Relaxed structures: KNaZnSe2

The outermost plane of Se on both faces of a (001) film of KNaZnSe2 was replaced by O, S or Te. The film has 15 atoms in its cell. They relaxed, at the in-plane lattice that an earlier step gave it.

A (001) film of KNaZnSe2, about 8 Å thick (on the ordered crystal's own axes), relaxed in PBEsol:
15
Lattice="7.2833 0.0058 0 -2.0302 6.9946 0 0 0 19.4708" pbc="T T F"
Se 1.037 3.48 6.492
Na 5.744 2.507 6.904
K -0.311 6.776 6.901
Zn 2.825 4.476 7.523
Se 3.64 6.719 7.576
Se 4.299 3.46 9.199
Na 4.082 0.724 9.735
K 0.564 3.364 9.735
Zn 4.557 5.839 9.735
Se -0.515 6.746 10.272
Zn 0.128 0.883 11.947
Se 3.456 6.473 11.894
K 4.327 3.256 12.57
Na 0.805 5.625 12.567
Se 0.586 2.877 12.978

A (001) film of KNaZnSe2, about 8 Å thick (on the ordered crystal's own axes), with O for the outermost Se, relaxed in PBEsol:
15
Lattice="7.2833 0.0058 0 -2.0302 6.9946 0 0 0 19.4855" pbc="T T F"
Na 6.396 2.718 7.123
O 0.884 4.033 7.338
K -0.355 6.213 7.254
Zn 2.578 4.632 7.583
Se 3.623 6.826 7.572
Se 4.284 3.528 8.996
Na 4.024 0.768 9.743
K 0.965 3.064 9.743
Zn 4.498 5.883 9.743
Se -0.584 6.742 10.489
Zn -0.09 1.076 11.903
Se 3.349 6.46 11.914
O 0.012 2.87 12.147
K 4.855 3.456 12.232
Na 0.785 4.94 12.362

A (001) film of KNaZnSe2, about 8 Å thick (on the ordered crystal's own axes), with S for the outermost Se, relaxed in PBEsol:
15
Lattice="7.2833 0.0058 0 -2.0302 6.9946 0 0 0 19.4855" pbc="T T F"
S 0.953 3.735 6.672
Na 5.877 2.542 6.938
K -0.283 6.632 6.974
Zn 2.784 4.533 7.52
Se 3.693 6.746 7.584
Se 4.273 3.458 9.147
Na 4.101 0.71 9.743
K 0.66 3.292 9.743
Zn 4.58 5.822 9.743
Se -0.519 6.771 10.338
Se 3.445 6.415 11.901
Zn 0.062 0.906 11.965
K 4.473 3.27 12.511
Na 0.808 5.488 12.548
S 0.317 2.887 12.814

A (001) film of KNaZnSe2, about 8 Å thick (on the ordered crystal's own axes), with Te for the outermost Se, relaxed in PBEsol:
15
Lattice="7.2833 0.0058 0 -2.0302 6.9946 0 0 0 19.4855" pbc="T T F"
Te 1.117 3.32 6.229
Na 5.559 2.475 6.825
K -0.368 6.737 6.848
Zn 2.887 4.477 7.528
Se 3.612 6.735 7.597
Se 4.323 3.471 9.231
Na 4.05 0.748 9.743
K 0.559 3.368 9.743
Zn 4.532 5.858 9.743
Se -0.518 6.719 10.255
Se 3.433 6.496 11.888
Zn 0.145 0.823 11.958
K 4.348 3.322 12.638
Na 0.784 5.811 12.661
Te 0.761 2.846 13.257
